Relaxed surfaces of TaSe2 (P63mc)

Miller indices refer to the conventional cell with roughly a = 3.5 Å, c = 26.9 Å. A slab's termination, or an adsorbate's site, needn't be the most stable one. Unless it was free, the lattice is the bulk crystal's, which may come from another functional.

A (0001) slab with Cl added as an adsorbate (1 Cl, 32 Se and 16 Ta atoms, net moment 9.4 μB), relaxed in r2SCAN with the first 24 atoms held:
49
Lattice="6.9108 0 0 -3.4554 5.9849 0 0 0 37.6524" pbc="T T F"
Se 0 0 5.941
Se 3.455 0 5.941
Se -1.728 2.992 5.941
Se 1.728 2.992 5.941
Ta 1.728 0.997 7.61
Ta 5.183 0.997 7.61
Ta 0 3.99 7.61
Ta 3.455 3.99 7.61
Se 0 0 9.276
Se 3.455 0 9.276
Se -1.728 2.992 9.276
Se 1.728 2.992 9.276
Se 1.728 0.997 12.684
Se 5.183 0.997 12.684
Se 0 3.99 12.684
Se 3.455 3.99 12.684
Ta 0 1.995 14.348
Ta 3.455 1.995 14.348
Ta -1.728 4.987 14.348
Ta 1.728 4.987 14.348
Se 1.728 0.997 16.011
Se 5.183 0.997 16.011
Se 0 3.99 16.011
Se 3.455 3.99 16.011
Se 1.728 2.976 19.413
Se 5.183 2.976 19.413
Se 0 5.968 19.413
Se 3.455 5.967 19.412
Ta 0 1.978 21.074
Ta 3.455 1.978 21.076
Ta -1.728 4.97 21.077
Ta 1.728 4.97 21.077
Se 1.726 2.974 22.746
Se 5.185 2.974 22.746
Se 0 5.968 22.745
Se 3.455 5.97 22.747
Se 3.455 1.996 26.067
Se -1.752 4.947 26.067
Se 1.752 4.947 26.067
Se 0 1.969 26.321
Ta 1.902 0.871 27.769
Ta 5.009 0.871 27.769
Ta 3.455 3.963 27.772
Ta 0 4.165 27.769
Se 0 1.969 29.15
Se 3.455 1.989 29.486
Se -1.746 4.951 29.485
Se 1.746 4.951 29.485
Cl 0 1.969 31.362

A (0001) slab with Cl added as an adsorbate (1 Cl, 32 Se and 16 Ta atoms, net moment 9.4 μB), relaxed in r2SCAN with the first 24 atoms held:
49
Lattice="6.9108 0 0 -3.4554 5.9849 0 0 0 37.6524" pbc="T T F"
Se 0 1.995 5.946
Se 3.455 1.995 5.946
Se -1.728 4.987 5.946
Se 1.728 4.987 5.946
Ta 1.728 0.997 7.616
Ta 5.183 0.997 7.616
Ta 0 3.99 7.616
Ta 3.455 3.99 7.616
Se 0 1.995 9.281
Se 3.455 1.995 9.281
Se -1.728 4.987 9.281
Se 1.728 4.987 9.281
Se 0 0 12.685
Se 3.455 0 12.685
Se -1.728 2.992 12.685
Se 1.728 2.992 12.685
Ta 0 1.995 14.351
Ta 3.455 1.995 14.351
Ta -1.728 4.987 14.351
Ta 1.728 4.987 14.351
Se 0 0 16.011
Se 3.455 0 16.011
Se -1.728 2.992 16.011
Se 1.728 2.992 16.011
Se 1.724 1 19.399
Se 5.179 0.998 19.402
Se -0.002 3.993 19.402
Se 3.45 3.993 19.402
Ta -0.004 1.997 21.064
Ta 3.451 1.997 21.064
Ta -1.732 4.99 21.064
Ta 1.724 4.99 21.071
Se 1.723 1 22.731
Se 5.179 1.003 22.735
Se -0.007 3.991 22.735
Se 3.454 3.991 22.735
Se 0.029 0.01 26.065
Se 3.438 0.01 26.065
Se 1.733 2.962 26.065
Se -1.722 2.989 26.32
Ta 5.189 0.793 27.768
Ta 1.734 0.994 27.77
Ta 0.18 4.087 27.768
Ta 3.287 4.087 27.768
Se -1.723 2.989 29.151
Se 0.024 0.007 29.483
Se 3.443 0.007 29.483
Se 1.734 2.968 29.483
Cl -1.721 2.989 31.364

A (0001) slab (8 Se and 4 Ta atoms, net moment 3 μB), relaxed in r2SCAN+rVV10 with the first 6 atoms held:
12
Lattice="3.4554 0 0 -1.7277 2.9925 0 0 0 37.6569" pbc="T T F"
Se 0 0 13.936
Ta 0 1.995 15.604
Se 0 0 17.265
Se 1.728 0.997 20.392
Ta 0 1.995 22.055
Se 1.728 0.997 23.722
Se 0 1.995 7.449
Ta 1.728 0.997 9.119
Se 0 1.995 10.78
Se 0 0 26.89
Ta 1.728 0.997 28.553
Se 0 0 30.222

A (10-19) slab (48 Se and 24 Ta atoms, net moment 6.4 μB), relaxed in r2SCAN+rVV10 with the first 26 atoms held:
72
Lattice="3.4554 0 0 1.7277 37.3538 0 0 0 26.9999" pbc="T T F"
Ta 1.728 14.02 11.256
Se 3.455 1.897 11.597
Ta 3.455 32.337 11.601
Ta 1.728 22.805 11.76
Se 3.455 29.743 11.781
Se 1.728 6.362 11.925
Se 1.728 20.214 11.943
Ta 1.728 3.769 12.105
Se 1.728 34.207 12.108
Se 3.455 24.679 12.27
Se 1.728 9.987 12.818
Se 3.455 14.452 13.144
Ta 3.455 11.862 13.329
Ta 1.728 30.18 13.675
Se 3.455 37.093 13.671
Ta 3.455 20.648 13.833
Se 1.728 27.585 13.854
Se 3.455 4.204 13.998
Se 3.455 18.057 14.016
Ta 3.455 1.611 14.179
Se 3.455 32.05 14.181
Se 1.728 22.522 14.344
Se 3.455 7.83 14.891
Se 1.728 12.294 15.218
Ta 1.728 9.705 15.403
Ta 3.455 28.022 15.748
Se 3.455 0.278 6.537
Se 3.455 9.56 6.727
Se 3.455 28.108 6.711
Se 3.455 6.261 7.438
Se 3.455 33.89 7.577
Se 1.728 24.361 7.739
Ta 3.455 36.329 7.696
Se 1.728 17.637 7.931
Ta 1.728 26.799 7.869
Ta 1.728 8.17 7.97
Se 1.728 14.34 8.655
Ta 3.455 16.251 9.179
Se 1.728 4.06 9.513
Ta 1.728 34.421 9.541
Ta 3.455 24.891 9.704
Se 1.728 31.838 9.74
Se 3.455 8.541 9.906
Se 3.455 22.308 9.9
Ta 3.455 5.933 10.037
Se 3.455 36.37 10.12
Se 1.728 26.839 10.293
Se 3.455 12.153 10.735
Se 1.728 16.627 11.114
Se 1.728 34.919 15.654
Ta 1.728 18.481 15.905
Se 3.455 25.412 15.88
Se 1.728 2.09 16.044
Se 1.728 15.872 16.03
Ta 3.455 36.863 16.239
Se 1.728 29.891 16.267
Se 3.455 20.352 16.428
Se 1.728 5.686 16.866
Se 3.455 10.209 17.26
Ta 3.455 7.629 17.459
Ta 1.728 25.787 17.816
Ta 3.455 16.234 17.967
Ta 1.728 34.958 18.08
Se 3.455 0.044 18.203
Se 3.455 27.695 18.345
Se 1.728 18.143 18.502
Se 3.455 24.402 19.064
Se 1.728 14.84 19.206
Se 3.455 33.655 19.241
Ta 1.728 5.725 19.291
Se 1.728 8.161 19.423
Se 3.455 4.425 20.463

A (1 0 -1 10) slab (48 Se and 24 Ta atoms, net moment 6.4 μB), relaxed in r2SCAN+rVV10 with the first 24 atoms held:
72
Lattice="3.4554 0 0 0 39.5658 0 0 0 25.9934" pbc="T T F"
Se 0 4.071 11.412
Ta 0 6.668 11.365
Se 1.728 13.595 11.75
Ta 1.728 16.195 11.706
Se 0 33.378 11.75
Se 1.728 8.513 11.973
Se 0 23.099 12.065
Se 0 18.036 12.31
Se 1.728 37.819 12.31
Ta 1.728 35.224 12.359
Se 1.728 27.541 12.626
Ta 1.728 24.942 12.67
Ta 1.728 4.405 13.323
Se 1.728 1.808 13.37
Se 0 11.332 13.708
Ta 0 13.932 13.664
Se 1.728 31.115 13.708
Se 0 6.249 13.931
Se 1.728 20.836 14.022
Se 1.728 15.773 14.268
Ta 0 32.96 14.317
Se 0 35.556 14.268
Ta 0 22.679 14.628
Se 0 25.278 14.583
Se 1.728 12.23 6.601
Se 0 21.748 6.925
Se 0 1.74 7.303
Se 0 8.434 7.435
Se 0 31.015 7.613
Ta 0 10.863 7.69
Se 1.728 17.957 7.771
Se 0 37.972 7.829
Ta 1.728 20.387 8.017
Se 0 27.684 8.141
Ta 1.728 0.282 8.466
Ta 1.728 29.559 8.778
Ta 1.728 8.861 9.424
Se 1.728 6.269 9.483
Se 0 15.794 9.822
Ta 0 18.385 9.76
Se 1.728 35.654 9.783
Se 0 10.776 10.112
Se 1.728 25.373 10.097
Se 0 0.541 10.418
Se 1.728 20.301 10.44
Ta 0 37.494 10.404
Ta 0 27.213 10.718
Se 0 29.825 10.731
Ta 0 2.138 15.276
Se 0 39.09 15.266
Se 1.728 9.053 15.606
Ta 1.728 11.667 15.615
Se 0 28.865 15.564
Se 1.728 3.978 15.898
Se 0 18.568 15.888
Se 0 13.506 16.236
Se 1.728 33.363 16.198
Ta 1.728 30.774 16.259
Se 1.728 23.074 16.512
Ta 1.728 20.482 16.571
Ta 1.728 39.353 17.219
Ta 0 9.325 17.559
Se 0 1.664 17.852
Ta 0 28.772 17.988
Se 1.728 11.2 18.191
Se 0 31.198 18.249
Ta 0 18.477 18.311
Se 0 37.897 18.385
Se 0 20.906 18.56
Se 1.728 7.874 18.73
Se 1.728 27.413 19.087
Se 1.728 17.112 19.398

A (10-17) slab (40 Se and 20 Ta atoms, net moment 4.4 μB), relaxed in r2SCAN+rVV10 with the first 21 atoms held:
60
Lattice="3.4554 0 0 1.7277 33.2979 0 0 0 26.2989" pbc="T T F"
Se 3.455 32.669 10.939
Se 3.455 7.527 11.124
Ta 3.455 1.295 11.213
Ta 3.455 17.63 11.601
Se 1.728 19.549 11.87
Se 3.455 15.078 12.102
Se 1.728 27.078 12.831
Ta 1.728 8.192 12.945
Se 1.728 1.958 13.033
Se 3.455 22.607 13.062
Se 3.455 10.115 13.219
Ta 1.728 24.527 13.333
Se 1.728 30.786 13.265
Se 1.728 5.644 13.45
Ta 3.455 32.71 13.539
Ta 1.728 15.748 13.927
Se 3.455 17.666 14.197
Se 1.728 13.196 14.428
Se 3.455 25.195 15.157
Ta 3.455 6.31 15.272
Se 3.455 0.076 15.36
Se 3.455 12.908 7.304
Se 3.472 29.556 7.253
Se 3.455 4.477 7.464
Se 3.455 19.072 7.466
Se 3.432 26.377 8.412
Se 3.463 1.292 8.592
Ta 1.728 11.741 8.602
Se 1.728 9.303 8.749
Ta 1.647 28.339 8.676
Ta 1.749 3.254 8.874
Ta 1.727 19.496 9.303
Se 3.455 21.391 9.357
Se 1.727 16.946 9.755
Se 3.43 28.95 10.549
Ta 3.455 10.064 10.639
Se 3.464 3.866 10.748
Se 1.727 24.473 10.731
Se 1.728 12.059 11.009
Ta 3.461 26.364 11.052
Se 1.726 20.659 15.275
Se 3.455 28.851 15.459
Se 1.728 8.214 15.559
Ta 3.454 22.652 15.644
Se 3.457 3.738 15.736
Ta 1.728 30.838 15.846
Ta 3.456 13.898 16.266
Se 1.728 15.849 16.507
Se 3.458 11.199 16.772
Se 1.726 23.406 17.538
Ta 1.731 4.343 17.608
Ta 1.727 20.967 17.681
Se 3.455 31.597 17.738
Se 3.458 6.302 17.9
Ta 3.455 29.158 17.869
Ta 1.731 12.416 18.176
Se 3.458 3.114 19.016
Se 3.458 14.081 19.016
Se 3.454 19.791 18.975
Se 1.727 27.996 19.18

A (10-18) slab (48 Se and 24 Ta atoms, net moment 6.5 μB), relaxed in r2SCAN+rVV10 with the first 27 atoms held:
72
Lattice="3.4554 0 0 0 35.2572 0 0 0 28.1448" pbc="T T F"
Se 0 4.231 11.844
Se 0 21.86 11.844
Ta 1.728 6.133 12.244
Ta 1.728 14.933 12.231
Se 1.728 12.357 12.566
Se 0 16.834 12.63
Se 0 29.309 13.298
Se 1.728 33.785 13.362
Ta 1.728 22.407 13.709
Ta 1.728 31.207 13.695
Se 1.728 2.2 14.041
Se 1.728 19.828 14.041
Se 0 6.675 14.104
Se 0 24.304 14.104
Ta 0 4.101 14.441
Ta 0 12.901 14.428
Se 0 10.325 14.763
Se 1.728 14.802 14.827
Se 1.728 27.277 15.495
Se 0 31.753 15.559
Ta 0 20.375 15.906
Ta 0 29.175 15.892
Se 0 0.168 16.238
Se 0 17.796 16.238
Se 1.728 4.644 16.301
Se 1.728 22.272 16.301
Ta 1.728 10.869 16.625
Se 0.001 19.986 6.903
Se 0.007 8.108 7.254
Se 3.453 1.426 7.992
Se 1.728 16.293 8.124
Ta 1.729 18.735 8.13
Ta 1.737 9.713 8.206
Se 0 27.477 8.372
Se 3.453 33.429 8.89
Ta 1.721 0.107 9.312
Se 1.728 23.785 9.585
Ta 1.728 26.229 9.594
Se 1.728 6.181 9.657
Se 0.007 10.839 9.684
Ta 0 8.112 10.011
Ta 0 16.929 10.056
Se 0 14.359 10.392
Se 1.728 18.899 10.549
Se 1.727 31.346 11.089
Se 3.452 0.587 11.223
Ta 0 24.42 11.522
Ta 3.455 33.248 11.503
Se 1.728 8.683 11.892
Se 1.728 26.385 12.016
Ta 1.728 2.073 16.644
Se 1.726 8.278 16.931
Se 0 12.761 17.029
Se 0 25.223 17.598
Se 1.728 29.767 17.722
Ta 1.727 18.34 18.098
Ta 1.728 27.199 18.068
Se 1.722 15.745 18.391
Se 0 2.621 18.526
Se 3.455 20.239 18.509
Se 1.728 33.417 18.578
Ta 0 0.048 18.809
Ta 3.452 8.78 18.839
Se 1.726 10.721 19.242
Ta 0.001 25.401 20.018
Se 0 27.843 19.997
Se 1.723 7.477 20.172
Ta 3.443 16.237 20.302
Se 1.727 0.288 20.673
Se 1.722 18.174 20.711
Se 1.728 24.171 21.253
Se 1.722 14.932 21.632
